Relaxed structures: amorphous SiO2/HfO2 with an oxide layer of 50% Al and 50% Ti

Each slab has the added oxide between SiO2 below and HfO2 above. Learned potentials melted, quenched and relaxed it. DFT then relaxed only its middle, for up to 12 steps.

A slab (Al4Hf24O110Si24Ti4), relaxed in r2SCAN:
166
Lattice="10.5 0 0 0 10.5 0 0 0 29" pbc="T T F"
O 1.223 1.496 5.505
O 0.797 4.043 5.498
O 8.543 4.627 5.474
O 10.306 6.548 5.496
O 5.775 4.204 5.735
O 3.434 2.932 5.79
O 0.224 9.252 5.834
Si 10.056 5 5.979
Si 1.808 2.898 6.114
Si 1.114 0.074 6.287
Si 7.151 4.893 6.298
O 6.842 6.506 6.33
O 2.092 7.518 6.326
O 2.669 10.062 6.34
Si 0.482 7.724 6.378
O 4.549 8.046 6.636
Si 4.738 3.371 6.692
Si 3.081 8.616 6.974
Si 5.918 7.465 7.267
O 5.706 2.26 7.463
O 10.038 4.964 7.61
O 0.391 0.531 7.655
O 7.397 4.171 7.745
O 6.677 8.809 7.749
O 8.363 1.619 7.84
O 1.788 3.089 7.752
O 4.088 4.281 7.888
O 0.072 7.45 7.954
Si 7.131 2.637 8.229
Si 9.507 0.617 8.462
O 2.691 8.867 8.539
Si 2.647 4.184 8.624
O 1.87 5.605 8.614
Si 0.286 5.98 8.634
O 5.611 6.534 8.559
O 8.942 9.605 8.567
Si 7.537 9.067 9.095
O 6.886 2.461 9.841
O 6.841 10.342 9.844
O 9.905 1.325 9.871
O 9.978 5.753 9.989
Si 5.837 7 10.076
O 7.259 7.834 10.093
Si 3.198 8.783 10.098
O 2.824 3.829 10.221
O 4.403 7.718 10.367
O 3.754 10.19 10.671
Si 6.843 1.14 10.808
O 1.919 8.428 11.019
O 6.144 5.811 11.114
Si 9.73 1.042 11.448
Si 10.361 6.008 11.521
Si 2.56 4.379 11.739
O 1.359 5.453 11.739
O 10.424 10.126 11.704
O 5.564 1.095 11.801
O 8.149 1.057 11.772
O 10.161 7.568 11.807
Si 0.702 8.772 12.032
Si 4.502 10.391 12.11
O 10.414 2.127 12.413
O 3.786 5.218 12.398
O 9.424 5.263 12.581
O 5.197 9.018 12.646
O 2.256 3.134 12.755
Ti 5.511 5.523 12.763
O 3.462 0.286 13.292
O 6.009 4.001 13.506
Si 0.926 2.648 13.553
O 1.114 8.809 13.584
Si 9.875 5.243 14.148
O 6.098 6.762 14.089
Al 5.132 8.308 14.216
O 0.29 3.923 14.322
O 6.818 1.634 14.629
O 0.307 6.436 14.726
O 1.073 1.579 14.815
O 8.422 5.293 14.854
Ti 5.69 2.945 14.952
O 3.789 7.478 15.084
O 4.086 2.249 15.227
Ti 0.62 8.183 15.226
Hf 3.378 0.37 15.252
O 5.247 9.769 15.314
O 9.496 8.71 15.66
Ti 6.967 5.733 15.788
O 2.083 9.395 15.912
Hf 7.057 0.268 16.003
Al 10.298 1.806 16.118
O 9.102 3.085 16.179
O 6.004 4.252 16.348
O 9.002 0.557 16.428
Si 4.255 7.131 16.553
O 5.849 6.957 16.701
O 3.496 0.477 17.449
O 0.765 2.657 17.45
O 8.048 5.823 17.352
O 3.456 5.975 17.398
O 6.44 1.32 17.462
O 0.582 8.034 17.544
O 7.247 9.227 17.498
O 0.539 0.089 17.745
O 4.157 8.384 17.735
Hf 9.379 9.324 17.668
Hf 9.274 4.065 17.802
O 0.513 5.266 17.794
O 4.036 3.252 17.908
Hf 2.197 9.382 17.98
Hf 2.208 4.032 18.078
Al 5.668 3.823 18.338
Al 5.767 9.128 18.443
O 7.4 3.588 18.452
O 9.085 7.815 19.118
Hf 0.492 1.418 19.244
Hf 3.956 1.49 19.179
Hf 7.453 1.692 19.239
Hf 7.519 6.526 19.196
Hf 0.415 6.711 19.168
O 9.381 2.599 19.285
Hf 3.951 6.751 19.323
O 5.567 5.268 19.438
O 2.221 7.829 19.43
O 9.087 0.085 19.502
O 2.174 2.611 19.527
O 5.849 7.737 19.497
O 5.529 10.44 19.579
O 2.236 0.046 19.7
O 5.625 2.534 19.697
O 2.308 5.292 19.674
O 9.195 5.357 19.714
O 0.422 1.15 21.318
O 3.928 1.146 21.313
O 7.434 1.146 21.313
O 0.432 6.402 21.327
O 3.938 6.401 21.319
O 7.432 6.399 21.322
O 0.429 3.876 21.516
O 3.932 3.873 21.504
O 7.432 3.872 21.513
O 0.427 9.121 21.519
O 3.928 9.121 21.512
O 7.432 9.118 21.515
Hf 2.183 4.992 21.803
Hf 5.682 4.99 21.801
Hf 9.18 4.991 21.809
Hf 2.178 10.238 21.802
Hf 5.681 10.235 21.796
Hf 9.178 10.239 21.803
Hf 0.428 2.403 22.903
Hf 3.93 2.403 22.895
Hf 7.429 2.399 22.899
Hf 0.429 7.654 22.913
Hf 3.931 7.652 22.906
Hf 7.43 7.651 22.909
O 2.178 1.111 23.27
O 5.681 1.107 23.265
O 9.176 1.108 23.276
O 5.677 3.549 23.326
O 2.183 3.551 23.325
O 9.178 3.55 23.333
O 2.188 6.36 23.277
O 5.681 6.357 23.279
O 9.179 6.359 23.284
O 2.179 8.803 23.333
O 5.679 8.801 23.329
O 9.178 8.802 23.337

A slab (Al4Hf24O110Si24Ti4), relaxed in r2SCAN:
166
Lattice="10.5 0 0 0 10.5 0 0 0 29" pbc="T T F"
O 6.141 0.869 5.369
O 5.346 5.989 5.547
O 4.824 8.987 5.489
O 6.362 3.542 5.595
O 8.602 1.873 5.655
O 3.577 0.885 5.989
Si 7.016 2.098 5.995
Si 4.957 0.007 6.097
O 0.947 1.643 6.129
O 10.083 3.88 6.118
O 1.465 5.712 6.223
O 9.335 6.486 6.179
Si 5.143 7.518 6.157
Si 9.977 2.309 6.464
Si 5.979 4.816 6.525
O 6.708 7.78 6.637
Si 10.425 5.354 6.675
Si 2.174 0.802 6.809
O 1.809 9.721 6.781
O 3.753 7.246 7.02
Si 7.979 6.825 7.055
O 7.331 5.355 7.244
Si 2.366 6.455 7.374
O 6.782 2.084 7.608
O 5.356 10.391 7.694
O 5.014 4.557 7.805
O 1.222 7.476 7.919
O 9.706 1.882 8.011
Si 1.21 9.049 8.129
O 10.347 5.186 8.29
O 2.41 1.189 8.405
O 8.545 7.534 8.375
O 10.334 9.829 8.404
Si 6.513 0.741 8.465
O 2.702 5.34 8.501
O 7.905 10.429 8.484
Si 9.359 0.531 8.845
Si 4.13 4.897 9.122
O 2.076 9.402 9.475
Si 2.413 0.448 9.849
Si 10.317 5.074 9.869
O 4.86 6.159 9.856
O 6.073 0.756 10.039
Si 8.514 7.32 9.982
O 4.908 8.801 10.105
O 3.802 3.849 10.306
O 8.949 5.789 10.338
O 9.331 1.049 10.383
O 10.4 3.537 10.351
O 1.029 5.886 10.536
O 7.038 7.48 10.522
O 1.332 1.264 10.704
Si 5.453 7.388 10.703
O 9.5 8.434 10.687
O 3.688 0.51 10.804
Si 10.48 2.054 10.933
Si 5.096 10.224 10.87
Si 3.648 4.171 11.924
Si 1.44 6.186 12.069
O 2.977 5.664 12.182
O 5.165 7.317 12.292
Si 9.96 8.344 12.258
O 0.997 7.743 12.37
O 5.491 9.856 12.408
O 10.223 2.178 12.539
O 2.536 3.16 12.598
O 5.113 3.909 12.563
O 8.907 7.235 12.808
O 7.417 1.537 12.869
O 0.488 5.292 13.051
O 9.885 9.819 13.062
Al 8.995 1.023 13.309
Si 5.256 8.531 13.392
Ti 6.005 2.51 13.467
Al 0.267 3.599 13.559
O 4.556 1.544 13.826
O 9.167 4.03 14.119
Ti 9.22 6.024 14.136
Ti 2.87 2.248 14.215
O 1.794 0.792 14.384
O 6.496 8.303 14.437
O 3.969 8.521 14.358
Ti 0.414 10.257 14.845
O 1.256 3.317 14.934
O 9.529 1.154 14.959
O 6.585 3.098 15.104
O 7.783 5.765 15.145
O 9.867 7.391 15.157
O 1.448 8.911 15.347
O 3.592 3.312 15.548
O 5.182 5.722 15.712
O 2.352 6.128 15.943
Hf 8.471 3.656 16.037
Hf 6.472 7.119 16.001
Hf 3.041 7.958 16.048
Hf 5.302 3.939 16.534
Hf 1.999 4.362 16.554
Si 9.714 8.016 16.61
O 9.87 9.644 16.563
O 10.012 4.789 16.672
O 4.912 7.908 17.15
O 8.216 7.686 17.283
O 7.182 4.465 17.355
O 8.266 2.215 17.542
O 0.267 7.225 17.584
O 0.627 1.864 17.699
O 5.317 2.074 17.66
O 3.723 4.206 17.867
O 2.502 8.742 17.944
Hf 9.531 0.7 18.021
Al 10.177 5.579 18.323
Al 6.045 0.662 18.513
O 1.28 4.736 18.493
O 7.545 10.197 18.457
O 4.78 10.113 19.009
Hf 4.376 8.267 19.121
O 9.971 9.547 19.228
Hf 4.47 3.039 19.341
Hf 7.661 3.404 19.266
O 9.435 4.324 19.327
Hf 1.028 8.216 19.259
Hf 8.067 8.418 19.333
Hf 0.765 2.972 19.358
O 5.96 4.335 19.596
O 6.279 7.548 19.642
O 9.701 6.982 19.725
O 9.607 1.759 19.821
O 2.623 2.202 19.806
O 6.288 1.788 19.865
O 2.693 7.212 19.887
O 0.924 3.081 21.464
O 4.418 3.084 21.462
O 7.926 3.081 21.46
O 0.923 8.33 21.459
O 4.418 8.333 21.459
O 7.926 8.331 21.456
O 7.928 5.805 21.648
O 0.927 0.554 21.653
O 4.426 0.558 21.652
O 7.927 0.556 21.654
O 0.929 5.803 21.654
O 4.426 5.807 21.653
Hf 2.676 1.675 21.946
Hf 6.177 1.673 21.945
Hf 9.678 1.672 21.946
Hf 2.676 6.924 21.945
Hf 6.178 6.922 21.94
Hf 9.679 6.922 21.941
Hf 0.927 4.337 23.047
Hf 4.426 4.34 23.045
Hf 7.928 4.339 23.041
Hf 0.926 9.586 23.043
Hf 4.425 9.589 23.043
Hf 7.927 9.585 23.041
O 2.675 3.048 23.418
O 6.176 3.048 23.413
O 9.677 3.045 23.416
O 2.674 8.297 23.414
O 6.176 8.296 23.408
O 9.676 8.294 23.411
O 2.677 0.239 23.472
O 6.176 0.237 23.471
O 9.677 0.235 23.473
O 2.679 5.49 23.475
O 6.179 5.488 23.468
O 9.676 5.488 23.47

A slab (Al4Hf24O110Si24Ti4), relaxed in r2SCAN:
166
Lattice="10.5 0 0 0 10.5 0 0 0 29" pbc="T T F"
O 1.266 4.502 5.393
O 0.423 7.21 5.502
O 9.204 5.132 5.57
O 2.024 1.841 5.719
O 6.231 4.824 5.758
O 7.524 7.031 5.827
O 1.295 9.807 5.787
O 9.134 9.117 5.941
O 6.347 9.361 5.908
Si 0.225 5.643 5.958
O 3.734 3.728 6.102
Si 2.143 3.384 6.222
Si 7.704 5.474 6.165
Si 0.193 8.676 6.227
O 3.873 10.435 6.31
Si 7.675 8.526 6.388
Si 2.305 0.413 6.452
Si 4.957 4.532 6.787
Si 5.14 9.681 6.983
O 4.251 5.845 7.425
O 0.579 5.734 7.552
O 7.866 5.01 7.713
O 4.654 8.32 7.723
O 1.551 3.405 7.764
O 0.396 8.59 7.818
O 2.048 0.667 8.036
O 5.615 3.677 8.004
O 7.579 8.41 8.014
O 5.914 10.472 8.185
O 7.849 2.363 8.453
Si 7.139 3.821 8.533
Si 4.088 7.032 8.512
Si 1.022 4.642 8.676
O 2.556 7.418 8.863
Si 7.001 9.549 9.008
Si 1.189 8.236 9.166
O 8.238 10.49 9.415
Si 2.204 0.535 9.681
O 4.809 6.601 9.841
Si 7.888 1.504 9.851
O 1.672 9.533 9.96
O 7.243 4.332 10.053
O 0.528 4.675 10.117
O 3.692 0.883 10.172
O 0.31 7.287 10.159
O 6.251 8.973 10.28
O 6.374 1.715 10.36
O 1.283 1.482 10.617
O 8.917 1.882 11.005
Si 0.078 6.008 11.14
Ti 4.942 1.558 11.4
Si 7.556 5.106 11.436
O 9.011 5.804 11.352
Si 4.896 6.62 11.475
O 6.441 6.219 11.692
O 2.468 3.375 11.873
Si 6.004 9.128 11.889
Si 1.595 2.085 12.126
O 3.786 5.709 12.069
O 4.759 8.1 12.149
O 5.465 0.108 12.251
O 10.153 10.317 12.293
Si 9.509 1.28 12.41
O 1.011 5.783 12.373
O 5.105 2.952 12.57
O 7.366 8.716 12.554
O 7.45 4.125 12.699
Al 2.474 4.879 12.749
O 0.141 2.428 12.775
O 2.27 1.125 13.287
O 2.128 8.69 13.414
Al 0.467 9.249 13.452
O 8.403 1.381 13.573
Si 6.094 3.774 13.563
O 9.877 7.958 13.922
Al 8.146 8.194 13.95
O 5.403 5.018 14.3
O 2.533 4.479 14.486
Ti 3.561 8.737 14.55
O 5.25 9.492 14.573
O 6.627 2.825 14.75
Si 1.857 0.757 14.872
Si 8.129 2.276 14.899
O 0.409 10.448 14.85
O 7.897 6.812 15.018
O 8.083 9.517 15.106
O 9.287 3.351 15.173
O 0.555 5.854 15.3
Hf 0.663 3.897 15.467
O 2.934 10.217 15.461
O 3.862 7.255 15.629
Hf 4.025 5.032 15.745
O 1.599 2.088 15.757
Ti 9.802 6.937 15.754
Hf 6.391 10 16.085
O 7.96 1.324 16.207
Hf 9.471 9.999 16.5
O 4.26 3.224 16.567
Al 7.184 6.622 16.625
O 10.409 8.326 16.724
O 6.184 8.12 16.762
O 8.832 6.149 17.249
O 0.679 4.065 17.395
O 5.866 5.681 17.352
O 5.583 0.675 17.545
O 10.168 1.056 17.465
O 3.158 5.695 17.491
O 2.829 0.91 17.826
Hf 4.408 7.405 17.836
O 7.885 9.916 17.817
Ti 4.349 2.149 18.007
Hf 1.2 2.122 18.221
Hf 8.475 1.936 18.289
O 7.836 3.817 18.293
O 2.813 8.439 18.343
O 2.793 3.172 18.962
Hf 9.568 4.941 19.018
O 5.43 3.084 19.105
O 9.99 2.935 19.218
O 5.38 8.488 19.201
Hf 6.275 4.829 19.266
Hf 2.633 5.066 19.297
Hf 6.276 10.181 19.323
Hf 2.777 10.109 19.365
O 0.834 5.817 19.683
O 4.468 5.961 19.692
O 4.484 0.638 19.825
O 1.17 0.766 19.77
O 7.755 1.056 19.845
O 7.953 5.888 19.81
O 2.714 4.793 21.458
O 6.217 4.785 21.461
O 9.714 4.789 21.458
O 2.709 10.039 21.458
O 6.215 10.036 21.463
O 9.705 10.039 21.461
O 2.712 7.316 21.644
O 9.709 7.313 21.648
O 2.714 2.064 21.66
O 6.214 2.061 21.666
O 9.712 2.064 21.662
O 6.211 7.31 21.651
Hf 0.961 0.95 21.947
Hf 0.96 6.199 21.936
Hf 4.46 6.197 21.942
Hf 7.961 6.194 21.942
Hf 4.462 0.95 21.954
Hf 7.963 0.947 21.955
Hf 2.714 3.535 23.044
Hf 6.216 3.532 23.048
Hf 9.716 3.535 23.046
Hf 2.71 8.78 23.037
Hf 6.212 8.777 23.042
Hf 9.71 8.778 23.04
O 0.963 4.824 23.409
O 4.461 4.823 23.413
O 7.966 4.822 23.416
O 0.957 10.069 23.412
O 4.457 10.068 23.416
O 7.96 10.066 23.421
O 0.965 2.384 23.475
O 4.463 2.383 23.48
O 7.965 2.381 23.483
O 0.962 7.628 23.464
O 4.458 7.628 23.468
O 7.961 7.626 23.468

A slab (Al4Hf24O110Si24Ti4), relaxed in r2SCAN:
166
Lattice="10.5 0 0 0 10.5 0 0 0 29" pbc="T T F"
O 4.432 2.27 5.33
O 1.666 3.479 5.447
O 6.175 0.134 5.615
O 7.003 2.709 5.748
O 9.395 3.806 5.674
O 8.606 9.774 5.999
Si 5.783 1.675 6.057
Si 3.135 2.977 6.063
O 7.207 5.324 6.29
O 6.801 7.912 6.272
O 0.163 8.031 6.322
Si 0.353 3.848 6.398
Si 7.929 3.869 6.4
Si 7.053 9.508 6.441
O 0.58 0.2 6.555
O 3.737 4.37 6.628
Si 10.016 9.482 6.738
O 2.503 6.864 6.775
O 0.433 5.36 7.015
O 2.725 1.775 7.068
Si 6.63 6.561 7.177
Si 0.928 6.899 7.228
Si 3.577 5.791 7.374
O 0.365 2.667 7.545
O 5.041 6.431 7.465
Si 1.262 1.297 7.558
O 5.627 1.62 7.691
O 8.175 3.65 7.987
O 6.676 9.743 8.014
O 9.646 9.429 8.306
O 7.392 6.573 8.621
Si 6.426 0.661 8.749
O 2.892 5.455 8.805
O 0.65 7.372 8.783
O 1.536 0.612 8.987
O 7.923 1.244 9.012
Si 7.942 2.853 9.411
Si 10.266 8.526 9.515
O 5.244 5.511 9.937
Si 6.508 6.528 9.98
O 5.659 0.497 10.124
Si 3.652 5.712 10.216
O 6.499 2.952 10.255
O 5.905 8.007 10.324
Si 1.171 0.381 10.54
O 9.063 3.408 10.465
O 0.738 9.335 10.527
O 9.1 8.089 10.575
O 3.427 7.251 10.729
O 0.034 1.453 10.922
Si 5.946 1.692 11.206
O 3.189 4.675 11.336
O 7.351 6.004 11.29
Si 4.668 8.049 11.405
O 2.294 0.589 11.641
Si 10.134 2.868 11.562
O 0.843 3.852 11.923
O 4.327 9.492 11.94
O 4.543 1.677 12.009
O 7.109 1.359 12.231
Si 9.138 8.5 12.166
Si 3.654 0.38 12.47
O 9.367 10.031 12.489
Si 2.198 4.486 12.598
Si 6.83 6.697 12.643
O 5.256 7.099 12.622
O 7.61 8.172 12.81
Al 8.531 0.891 13.047
O 9.444 2.486 13.039
O 10.12 7.541 12.977
O 1.916 5.882 13.356
O 2.886 3.495 13.67
O 3.38 0.148 14.047
O 7.175 6.129 14.086
Ti 0.396 6.463 14.214
O 9.957 4.997 14.332
O 5.128 2.334 14.462
Al 9.37 3.419 14.644
O 7.972 0.864 14.686
Si 3.994 3.391 14.853
Ti 7.108 8.115 14.91
Al 6.728 2.112 14.952
O 7.614 3.659 15.014
O 5.831 9.386 14.997
O 4.842 4.819 15.076
Ti 4.106 9.844 15.579
Ti 6.473 5.105 15.734
O 8.38 8.958 15.728
O 10.208 2.582 15.898
O 0.35 7.225 15.867
O 3.279 3.032 16.242
O 6.669 6.935 16.286
O 3.444 8.302 16.252
Al 7.683 0.028 16.365
O 6.711 1.557 16.583
O 4.148 0.327 17.056
O 6.297 4.323 17.431
O 6.668 9.627 17.649
O 8.845 0.647 17.672
O 1.651 0.742 17.747
Hf 10.48 1.954 17.68
O 1.873 5.988 17.808
O 8.702 6.065 17.801
Hf 0.033 7.069 17.783
Hf 3.323 2.099 17.969
Hf 3.296 7.505 18.06
Hf 7.174 7.635 18.244
Hf 7.084 2.447 18.326
O 5.205 6.802 18.256
O 9.149 8.426 18.541
O 1.38 3.132 18.596
O 9.071 3.198 18.559
O 1.377 8.392 18.587
O 5.239 1.806 18.683
O 3.752 3.88 19.031
O 3.738 9.069 19.236
Hf 5.346 10.316 19.259
Hf 1.95 4.834 19.433
Hf 5.313 5.082 19.368
Hf 1.837 10.156 19.429
Hf 8.646 4.928 19.465
Hf 8.61 10.092 19.474
O 10.473 0.6 19.837
O 6.894 3.833 19.826
O 0.035 5.853 19.76
O 3.335 0.966 19.9
O 7.189 1.024 19.876
O 3.452 6.222 19.944
O 7.12 6.311 19.883
O 6.881 8.94 19.89
O 5.26 5.028 21.549
O 1.762 10.276 21.55
O 5.263 10.28 21.55
O 1.761 5.025 21.551
O 8.769 5.027 21.55
O 8.77 10.275 21.55
O 1.761 2.304 21.746
O 5.258 2.307 21.743
O 8.759 2.304 21.748
O 1.758 7.554 21.75
O 5.258 7.555 21.746
O 8.755 7.553 21.748
Hf 0.01 1.191 22.034
Hf 3.509 1.192 22.033
Hf 7.008 1.194 22.035
Hf 0.007 6.441 22.036
Hf 3.507 6.443 22.035
Hf 7.006 6.442 22.036
Hf 1.761 3.777 23.135
Hf 5.259 3.778 23.134
Hf 8.762 3.777 23.135
Hf 1.759 9.028 23.136
Hf 5.258 9.028 23.135
Hf 8.759 9.027 23.135
O 0.011 5.072 23.51
O 3.509 5.073 23.508
O 7.01 5.071 23.505
O 0.011 10.321 23.508
O 3.508 10.323 23.506
O 7.01 10.322 23.505
O 0.01 2.631 23.557
O 3.511 2.632 23.56
O 7.007 2.632 23.559
O 0.006 7.881 23.56
O 3.509 7.883 23.561
O 7.005 7.881 23.563

A slab (Al4Hf24O110Si24Ti4), relaxed in r2SCAN:
166
Lattice="10.5 0 0 0 10.5 0 0 0 29" pbc="T T F"
O 7.487 4.775 5.344
O 4.785 4.361 5.454
O 6.222 2.207 5.617
O 2.153 3.563 5.813
O 9.976 4.324 5.778
O 9.567 6.902 5.809
Si 6.265 3.812 5.903
O 1.538 8.068 6.029
O 0.274 1.742 6.103
Si 8.825 5.439 6.107
O 9.984 9.557 6.198
O 6.051 10.086 6.176
O 8.296 1.01 6.27
Si 0.625 3.317 6.348
Si 3.409 4.463 6.336
O 2.889 5.972 6.358
O 4.306 8.141 6.433
Si 10.488 8.053 6.547
Si 6.728 1.001 6.6
Si 9.77 0.587 6.691
Si 2.859 7.511 6.798
Si 5.507 8.925 7.179
O 6.395 3.799 7.523
O 8.242 5.737 7.594
O 6.797 7.999 7.618
O 0.604 3.731 7.902
O 3.838 4.085 7.87
O 6.477 1.127 8.228
O 0.049 7.833 8.199
O 9.853 0.628 8.298
Si 7.15 6.618 8.411
O 2.609 7.785 8.382
Si 5.287 4.387 8.532
O 4.895 9.647 8.498
O 5.663 5.964 8.599
O 1.984 0.938 9.123
Si 5.606 0.32 9.327
Si 1.401 4.047 9.275
O 2.217 5.468 9.311
Si 1.229 8.08 9.252
Si 0.461 0.479 9.478
O 4.475 1.268 9.949
O 7.747 6.933 9.858
O 0.808 9.487 9.898
O 2.509 3.128 9.998
O 5.394 3.87 10.056
Si 2.939 1.615 10.259
O 0.411 4.547 10.518
O 6.493 10.138 10.482
O 1.023 7.275 10.644
O 10.441 1.335 10.725
Si 1.496 5.771 10.763
Si 7.464 6.681 11.425
Si 5.683 4.285 11.605
O 6.032 5.9 11.679
O 2.776 1.37 11.875
O 8.618 5.633 11.923
Si 7.198 9.811 11.89
O 8.443 0.307 12.034
O 2.446 5.59 12.026
O 7.03 3.543 12.115
O 7.478 8.2 12.067
Si 9.727 1.303 12.186
O 9.459 2.906 12.435
O 4.495 3.667 12.531
Si 8.441 4.155 12.636
O 6.189 10.264 13.105
O 0.132 0.577 13.284
Hf 3.258 2.446 13.434
Si 2.563 5.598 13.627
O 2.142 4.041 14.076
O 4.016 6.085 14.092
O 8.406 4.637 14.2
O 1.429 6.588 14.228
Ti 5.498 10.427 14.722
Al 0.786 0.134 14.802
O 4.544 1.617 14.843
O 8.575 2.065 14.823
O 1.808 1.643 15.011
O 4.72 8.886 15.014
O 1.522 9.081 15.133
Al 4.493 7.17 15.359
Ti 8.243 3.6 15.643
Si 1.491 7.529 15.554
O 6.467 3.408 15.809
Al 8.458 0.81 15.947
O 6.851 0.084 16.004
Ti 1.512 3.181 16.029
O 10.07 0.18 16.111
O 10.353 3.96 16.215
Al 4.888 2.945 16.334
O 3.274 3.785 16.347
O 2.931 7.061 16.315
O 5.527 6.46 16.563
O 0.345 7.005 16.553
O 4.827 1.646 17.637
O 8.384 1.64 17.587
O 1.5 1.908 17.65
O 8.267 4.348 17.663
O 5.095 4.183 17.84
Hf 3.395 5.57 17.808
Hf 10.08 5.626 17.751
O 8.403 6.818 17.819
O 4.828 9.636 17.924
O 1.505 4.701 17.954
O 8.416 9.717 18.043
Hf 6.611 5.793 18.133
O 1.45 9.758 18.071
Hf 6.602 0.323 18.174
Hf 10.206 0.391 18.202
Hf 3.156 0.386 18.283
O 4.776 6.364 18.991
O 2.579 7.241 18.963
Hf 8.395 3.077 19.295
O 10.422 7.198 19.293
Hf 8.573 8.204 19.339
Hf 4.917 3.014 19.442
Hf 1.42 3.2 19.361
O 6.665 1.879 19.489
O 10.165 1.936 19.495
Hf 4.919 8.279 19.467
Ti 1.369 8.379 19.49
O 3.153 1.841 19.633
O 6.783 7.306 19.567
O 10.087 4.44 19.697
O 3.208 4.366 19.783
O 6.726 4.412 19.841
O 3.201 9.634 19.905
O 6.535 9.722 19.862
O 10.173 9.672 19.885
O 1.42 3.264 21.5
O 4.922 3.26 21.498
O 8.417 3.262 21.497
O 1.424 8.513 21.504
O 4.917 8.512 21.498
O 8.419 8.511 21.501
O 1.419 0.541 21.696
O 4.917 0.54 21.697
O 8.419 0.538 21.695
O 1.42 5.791 21.695
O 4.92 5.789 21.692
O 8.42 5.79 21.695
Hf 3.169 4.677 21.981
Hf 6.669 4.677 21.981
Hf 10.169 4.678 21.982
Hf 3.168 9.926 21.986
Hf 6.667 9.927 21.983
Hf 10.169 9.928 21.985
Hf 1.419 2.014 23.085
Hf 4.919 2.014 23.085
Hf 8.418 2.015 23.082
Hf 1.421 7.262 23.087
Hf 4.92 7.263 23.083
Hf 8.42 7.263 23.086
O 3.167 0.867 23.512
O 6.669 0.868 23.507
O 10.168 0.869 23.509
O 3.17 3.309 23.457
O 6.669 3.311 23.459
O 10.166 3.31 23.456
O 3.171 6.116 23.508
O 6.67 6.118 23.507
O 10.17 6.118 23.509
O 3.172 8.558 23.463
O 6.667 8.56 23.457
O 10.168 8.559 23.46
